Relaxed structures from a DFT study of ZnCl2 adsorbed on hydroxylated wurtzite ZnO(10-10), with 3.0 terminal OH, 3.0 bridging OH and 3.0 H2O per nm²

They can include metastable forms and reference structures, such as a clean host or a free molecule. Learned potentials proposed many of the starting structures, and made any amorphous part.

A slab (Cl2H32O80Zn65), relaxed in r2SCAN+rVV10 with the first 88 atoms held:
179
Lattice="12.9027 0 0 0 10.3924 0 0 0 35" pbc="T T F"
H 1.854 4.167 5.003
H 8.318 4.17 5.008
H 1.847 9.373 5
H 8.319 9.37 5.009
H 6.069 4.037 5.57
H 12.515 4.037 5.569
H 6.075 9.238 5.571
H 12.517 9.236 5.568
O 1.286 4.003 5.761
O 5.088 4.026 5.765
O 7.744 4.007 5.762
O 11.533 4.026 5.764
O 1.282 9.206 5.76
O 5.092 9.226 5.764
O 7.747 9.205 5.763
O 11.533 9.224 5.76
H 4.942 3.122 6.176
H 11.389 3.121 6.174
H 4.946 8.321 6.171
H 11.388 8.32 6.169
H 1.544 2.453 6.562
H 7.999 2.456 6.565
H 1.546 7.647 6.561
H 8.002 7.651 6.565
O 4.84 1.925 7.349
O 11.291 1.925 7.347
Zn 1.596 5.087 7.326
Zn 8.048 5.091 7.327
O 4.841 7.121 7.347
O 11.292 7.121 7.347
Zn 1.595 10.286 7.326
Zn 8.048 10.287 7.33
Zn 4.858 0.016 7.388
Zn 11.307 0.016 7.384
O 1.598 1.899 7.387
O 8.049 1.902 7.389
Zn 4.857 5.213 7.388
Zn 11.308 5.212 7.388
O 1.599 7.095 7.386
O 8.051 7.097 7.39
Zn 3.285 2.573 8.286
Zn 6.37 2.577 8.334
Zn 9.738 2.574 8.288
Zn 12.822 2.575 8.333
O 3.223 4.545 8.29
O 9.675 4.546 8.292
Zn 3.287 7.769 8.285
Zn 6.372 7.772 8.333
Zn 9.739 7.77 8.288
Zn 12.823 7.772 8.332
O 3.223 9.742 8.289
O 9.676 9.742 8.292
O 0.008 4.541 8.365
O 6.46 4.542 8.366
O 0.007 9.737 8.365
O 6.46 9.737 8.367
O 3.217 1.942 10.145
O 9.669 1.943 10.146
O 3.217 7.139 10.144
O 9.669 7.139 10.147
O 0 1.941 10.18
O 6.451 1.942 10.181
Zn 0.002 5.164 10.217
Zn 3.221 5.161 10.169
Zn 6.453 5.164 10.218
Zn 9.673 5.161 10.171
O 0 7.138 10.18
O 6.451 7.138 10.181
Zn 0.001 10.359 10.217
Zn 3.221 10.357 10.169
Zn 6.452 10.36 10.218
Zn 9.673 10.357 10.171
Zn 1.617 2.58 11.08
Zn 4.825 2.575 11.082
Zn 8.068 2.58 11.08
Zn 11.278 2.576 11.082
O 1.624 4.546 11.136
O 4.824 4.545 11.131
O 8.075 4.546 11.136
O 11.277 4.545 11.132
Zn 1.617 7.777 11.079
Zn 4.826 7.771 11.081
Zn 8.068 7.777 11.08
Zn 11.279 7.772 11.082
O 1.623 9.742 11.136
O 4.824 9.74 11.131
O 8.075 9.743 11.136
O 11.276 9.74 11.132
O 1.593 7.159 12.95
O 1.606 1.966 12.963
O 4.849 1.963 12.964
O 8.051 1.959 12.951
O 11.295 1.958 12.957
Zn 1.605 5.188 12.989
Zn 4.848 5.181 12.983
Zn 8.062 5.196 12.987
Zn 11.284 5.186 12.983
O 4.847 7.155 12.952
O 8.047 7.164 12.95
O 11.284 7.158 12.953
Zn 1.604 10.39 12.985
Zn 4.848 10.385 12.98
Zn 8.056 10.383 12.994
Zn 11.284 10.378 12.985
Zn 3.219 7.79 13.85
Zn 3.228 2.575 13.889
Zn 6.462 2.583 13.923
Zn 9.668 2.588 13.879
Zn 12.895 2.573 13.916
O 3.223 4.542 13.886
O 12.899 4.546 13.912
O 6.459 4.559 13.926
O 9.669 4.559 13.903
Zn 6.452 7.78 13.916
Zn 9.663 7.782 13.889
Zn 12.889 7.785 13.902
O 0.003 9.764 13.927
O 3.225 9.765 13.902
O 6.444 9.759 13.945
O 9.67 9.754 13.906
O 9.671 1.97 15.722
Zn 3.317 5.207 15.719
O 9.642 7.15 15.726
O 3.224 7.168 15.691
Zn 3.267 10.381 15.745
Zn 9.751 0.01 15.756
O 0.014 1.95 15.812
O 3.225 1.95 15.768
O 6.46 1.955 15.8
Zn 6.407 5.203 15.785
Zn 9.738 5.189 15.758
Zn 12.8 5.195 15.763
O 6.453 7.177 15.791
O 12.864 7.16 15.768
Zn 6.395 10.383 15.805
Zn 12.815 10.368 15.794
O 1.616 4.569 16.618
O 1.606 9.663 16.646
Zn 1.614 2.589 16.675
Zn 11.264 2.629 16.726
Zn 4.85 2.651 16.696
O 8.065 4.514 16.705
O 11.277 4.531 16.722
O 4.841 4.563 16.7
Zn 1.608 7.636 16.713
Zn 4.82 7.775 16.699
Zn 11.243 7.817 16.712
O 4.803 9.725 16.747
O 8.077 9.706 16.665
O 11.275 9.724 16.73
Zn 8.084 2.509 16.791
Zn 8.068 7.712 16.803
H 1.653 5.096 17.471
H 8.111 5.072 17.532
H 8.131 10.2 17.521
H 1.74 9.859 17.601
H 11.218 0.535 17.927
H 4.702 5.734 17.921
H 11.175 5.737 17.937
O 11.096 1.442 18.328
O 8.514 1.466 18.324
O 1.901 6.553 18.272
O 4.54 6.637 18.319
O 8.37 6.596 18.329
O 11.012 6.641 18.326
H 10.104 1.464 18.53
O 4.602 1.853 18.501
H 3.55 6.645 18.492
H 10.024 6.642 18.515
O 2.011 2.273 18.611
H 3.008 2.156 18.684
Zn 4.726 10.242 18.67
H 7.923 1.354 19.074
H 1.661 1.485 19.054
H 1.411 6.796 19.062
H 7.844 6.861 19.091
H 5.097 2.307 19.191
Cl 2.683 9.698 19.476
Cl 6.58 9.511 19.598

A slab (Cl2H32O80Zn65), relaxed in r2SCAN+rVV10 with the first 88 atoms held:
179
Lattice="12.9027 0 0 0 10.3924 0 0 0 35" pbc="T T F"
H 1.854 4.167 5.003
H 8.318 4.17 5.008
H 1.847 9.373 5
H 8.319 9.37 5.009
H 6.069 4.037 5.57
H 12.515 4.037 5.569
H 6.075 9.238 5.571
H 12.517 9.236 5.568
O 1.286 4.003 5.761
O 5.088 4.026 5.765
O 7.744 4.007 5.762
O 11.533 4.026 5.764
O 1.282 9.206 5.76
O 5.092 9.226 5.764
O 7.747 9.205 5.763
O 11.533 9.224 5.76
H 4.942 3.122 6.176
H 11.389 3.121 6.174
H 4.946 8.321 6.171
H 11.388 8.32 6.169
H 1.544 2.453 6.562
H 7.999 2.456 6.565
H 1.546 7.647 6.561
H 8.002 7.651 6.565
O 4.84 1.925 7.349
O 11.291 1.925 7.347
Zn 1.596 5.087 7.326
Zn 8.048 5.091 7.327
O 4.841 7.121 7.347
O 11.292 7.121 7.347
Zn 1.595 10.286 7.326
Zn 8.048 10.287 7.33
Zn 4.858 0.016 7.388
Zn 11.307 0.016 7.384
O 1.598 1.899 7.387
O 8.049 1.902 7.389
Zn 4.857 5.213 7.388
Zn 11.308 5.212 7.388
O 1.599 7.095 7.386
O 8.051 7.097 7.39
Zn 3.285 2.573 8.286
Zn 6.37 2.577 8.334
Zn 9.738 2.574 8.288
Zn 12.822 2.575 8.333
O 3.223 4.545 8.29
O 9.675 4.546 8.292
Zn 3.287 7.769 8.285
Zn 6.372 7.772 8.333
Zn 9.739 7.77 8.288
Zn 12.823 7.772 8.332
O 3.223 9.742 8.289
O 9.676 9.742 8.292
O 0.008 4.541 8.365
O 6.46 4.542 8.366
O 0.007 9.737 8.365
O 6.46 9.737 8.367
O 3.217 1.942 10.145
O 9.669 1.943 10.146
O 3.217 7.139 10.144
O 9.669 7.139 10.147
O 0 1.941 10.18
O 6.451 1.942 10.181
Zn 0.002 5.164 10.217
Zn 3.221 5.161 10.169
Zn 6.453 5.164 10.218
Zn 9.673 5.161 10.171
O 0 7.138 10.18
O 6.451 7.138 10.181
Zn 0.001 10.359 10.217
Zn 3.221 10.357 10.169
Zn 6.452 10.36 10.218
Zn 9.673 10.357 10.171
Zn 1.617 2.58 11.08
Zn 4.825 2.575 11.082
Zn 8.068 2.58 11.08
Zn 11.278 2.576 11.082
O 1.624 4.546 11.136
O 4.824 4.545 11.131
O 8.075 4.546 11.136
O 11.277 4.545 11.132
Zn 1.617 7.777 11.079
Zn 4.826 7.771 11.081
Zn 8.068 7.777 11.08
Zn 11.279 7.772 11.082
O 1.623 9.742 11.136
O 4.824 9.74 11.131
O 8.075 9.743 11.136
O 11.276 9.74 11.132
O 1.593 7.159 12.95
O 1.605 1.966 12.964
O 4.848 1.963 12.964
O 8.051 1.959 12.951
O 11.295 1.958 12.957
Zn 1.604 5.187 12.989
Zn 4.848 5.182 12.983
Zn 8.062 5.196 12.987
Zn 11.283 5.186 12.983
O 4.847 7.156 12.952
O 8.047 7.164 12.95
O 11.283 7.157 12.953
Zn 1.604 10.39 12.985
Zn 4.848 10.385 12.98
Zn 8.056 10.383 12.995
Zn 11.284 10.378 12.985
Zn 3.218 7.79 13.85
Zn 3.228 2.575 13.889
Zn 6.461 2.583 13.922
Zn 9.668 2.588 13.88
Zn 12.894 2.572 13.918
O 3.223 4.543 13.886
O 12.898 4.545 13.911
O 6.458 4.559 13.926
O 9.668 4.559 13.905
Zn 6.452 7.78 13.917
Zn 9.663 7.781 13.89
Zn 12.888 7.785 13.901
O 0.003 9.764 13.928
O 3.224 9.764 13.901
O 6.444 9.76 13.944
O 9.67 9.754 13.905
O 9.668 1.97 15.722
Zn 3.315 5.205 15.719
O 9.64 7.149 15.727
O 3.223 7.167 15.691
Zn 3.268 10.381 15.744
Zn 9.751 0.01 15.756
O 0.012 1.95 15.814
O 3.224 1.95 15.768
O 6.459 1.956 15.8
Zn 6.406 5.203 15.784
Zn 9.736 5.189 15.76
Zn 12.798 5.194 15.763
O 6.452 7.177 15.792
O 12.861 7.16 15.766
Zn 6.396 10.383 15.805
Zn 12.815 10.368 15.796
O 1.614 4.567 16.616
O 1.607 9.663 16.645
Zn 1.613 2.588 16.676
Zn 11.261 2.629 16.727
Zn 4.848 2.653 16.695
O 8.063 4.514 16.709
O 11.276 4.531 16.723
O 4.839 4.565 16.7
Zn 1.605 7.633 16.71
Zn 4.819 7.776 16.7
Zn 11.241 7.817 16.712
O 4.804 9.726 16.746
O 8.078 9.705 16.663
O 11.275 9.725 16.73
Zn 8.082 2.508 16.793
Zn 8.067 7.712 16.806
H 1.65 5.096 17.469
H 8.107 5.072 17.535
H 8.132 10.201 17.518
H 1.743 9.856 17.601
H 11.216 0.537 17.929
H 4.698 5.734 17.919
H 11.173 5.738 17.939
O 11.091 1.443 18.33
O 8.505 1.458 18.322
O 1.893 6.547 18.267
O 4.535 6.636 18.318
O 8.367 6.599 18.335
O 11.011 6.643 18.327
H 10.101 1.461 18.536
O 4.604 1.858 18.501
H 3.545 6.643 18.49
H 10.023 6.645 18.517
O 2.013 2.275 18.613
H 3.009 2.157 18.687
Zn 4.723 10.246 18.668
H 7.904 1.334 19.062
H 1.663 1.488 19.059
H 1.401 6.789 19.057
H 7.841 6.864 19.097
H 5.106 2.31 19.187
Cl 2.675 9.708 19.473
Cl 6.574 9.521 19.601

A slab (Cl2H32O80Zn65), relaxed in r2SCAN+rVV10 with the first 88 atoms held:
179
Lattice="12.9027 0 0 0 10.3924 0 0 0 35" pbc="T T F"
H 1.854 4.167 5.003
H 8.318 4.17 5.008
H 1.847 9.373 5
H 8.319 9.37 5.009
H 6.069 4.037 5.57
H 12.515 4.037 5.569
H 6.075 9.238 5.571
H 12.517 9.236 5.568
O 1.286 4.003 5.761
O 5.088 4.026 5.765
O 7.744 4.007 5.762
O 11.533 4.026 5.764
O 1.282 9.206 5.76
O 5.092 9.226 5.764
O 7.747 9.205 5.763
O 11.533 9.224 5.76
H 4.942 3.122 6.176
H 11.389 3.121 6.174
H 4.946 8.321 6.171
H 11.388 8.32 6.169
H 1.544 2.453 6.562
H 7.999 2.456 6.565
H 1.546 7.647 6.561
H 8.002 7.651 6.565
O 4.84 1.925 7.349
O 11.291 1.925 7.347
Zn 1.596 5.087 7.326
Zn 8.048 5.091 7.327
O 4.841 7.121 7.347
O 11.292 7.121 7.347
Zn 1.595 10.286 7.326
Zn 8.048 10.287 7.33
Zn 4.858 0.016 7.388
Zn 11.307 0.016 7.384
O 1.598 1.899 7.387
O 8.049 1.902 7.389
Zn 4.857 5.213 7.388
Zn 11.308 5.212 7.388
O 1.599 7.095 7.386
O 8.051 7.097 7.39
Zn 3.285 2.573 8.286
Zn 6.37 2.577 8.334
Zn 9.738 2.574 8.288
Zn 12.822 2.575 8.333
O 3.223 4.545 8.29
O 9.675 4.546 8.292
Zn 3.287 7.769 8.285
Zn 6.372 7.772 8.333
Zn 9.739 7.77 8.288
Zn 12.823 7.772 8.332
O 3.223 9.742 8.289
O 9.676 9.742 8.292
O 0.008 4.541 8.365
O 6.46 4.542 8.366
O 0.007 9.737 8.365
O 6.46 9.737 8.367
O 3.217 1.942 10.145
O 9.669 1.943 10.146
O 3.217 7.139 10.144
O 9.669 7.139 10.147
O 0 1.941 10.18
O 6.451 1.942 10.181
Zn 0.002 5.164 10.217
Zn 3.221 5.161 10.169
Zn 6.453 5.164 10.218
Zn 9.673 5.161 10.171
O 0 7.138 10.18
O 6.451 7.138 10.181
Zn 0.001 10.359 10.217
Zn 3.221 10.357 10.169
Zn 6.452 10.36 10.218
Zn 9.673 10.357 10.171
Zn 1.617 2.58 11.08
Zn 4.825 2.575 11.082
Zn 8.068 2.58 11.08
Zn 11.278 2.576 11.082
O 1.624 4.546 11.136
O 4.824 4.545 11.131
O 8.075 4.546 11.136
O 11.277 4.545 11.132
Zn 1.617 7.777 11.079
Zn 4.826 7.771 11.081
Zn 8.068 7.777 11.08
Zn 11.279 7.772 11.082
O 1.623 9.742 11.136
O 4.824 9.74 11.131
O 8.075 9.743 11.136
O 11.276 9.74 11.132
O 8.046 7.154 12.943
O 11.29 7.151 12.948
O 1.61 1.963 12.954
O 4.84 1.96 12.954
O 8.048 1.965 12.951
O 11.29 1.958 12.952
Zn 1.616 5.19 12.991
Zn 4.834 5.187 12.988
Zn 8.054 5.187 12.988
Zn 11.289 5.181 12.983
O 1.62 7.159 12.96
O 4.826 7.16 12.971
Zn 1.623 10.383 12.992
Zn 4.836 10.377 12.985
Zn 8.059 10.391 12.986
Zn 11.289 10.38 12.982
Zn 3.224 2.606 13.872
Zn 6.447 2.575 13.916
Zn 9.668 2.579 13.88
Zn 12.9 2.576 13.902
O 0.005 4.551 13.912
O 3.221 4.584 13.948
O 6.447 4.553 13.925
O 9.669 4.551 13.895
Zn -0.001 7.777 13.884
Zn 3.217 7.759 13.938
Zn 6.452 7.786 13.9
Zn 9.663 7.782 13.862
O 3.228 9.731 13.911
O 0.004 9.751 13.906
O 6.454 9.763 13.925
O 9.67 9.753 13.9
Zn 3.329 0.009 15.746
Zn 9.744 0.001 15.748
O 3.246 1.971 15.709
O 9.661 1.963 15.727
Zn 9.744 5.18 15.74
O 9.656 7.142 15.701
O 12.898 7.141 15.748
Zn 6.399 0.002 15.786
O 6.453 1.975 15.796
O 12.879 1.959 15.774
Zn 3.29 5.183 15.818
Zn 6.391 5.187 15.778
Zn 12.828 5.174 15.767
O 3.192 7.157 15.842
O 6.464 7.157 15.762
Zn 12.821 10.384 15.764
Zn 11.258 7.825 16.634
O 1.628 9.764 16.632
Zn 1.622 2.43 16.723
Zn 4.829 2.637 16.722
Zn 11.268 2.629 16.719
O 1.597 4.463 16.676
O 8.069 4.517 16.697
O 11.281 4.539 16.721
Zn 1.571 7.77 16.744
Zn 4.857 7.847 16.706
O 4.852 9.743 16.733
O 8.073 9.7 16.692
O 11.281 9.726 16.71
Zn 8.077 2.51 16.774
O 4.846 4.554 16.768
Zn 8.076 7.689 16.762
H 8.15 5.08 17.514
H 1.667 10.281 17.486
H 8.123 10.253 17.517
H 1.519 4.649 17.635
H 11.187 0.533 17.923
H 4.755 0.56 17.945
H 4.977 5.687 17.905
H 11.231 5.712 17.858
O 1.967 1.376 18.29
O 8.378 1.409 18.323
O 11.031 1.436 18.32
O 4.589 1.464 18.333
O 5.129 6.62 18.273
O 8.492 6.627 18.314
O 11.131 6.627 18.277
H 10.049 1.442 18.517
H 3.594 1.457 18.501
H 10.156 6.663 18.519
H 0.143 7.117 18.621
O 1.083 7.359 18.583
H 1.476 1.638 19.075
H 7.821 1.57 19.089
H 4.707 6.734 19.149
H 7.906 6.753 19.065
Cl 1.208 4.293 19.775
Zn 1.985 6.323 19.895
Cl 3.674 7.125 20.942
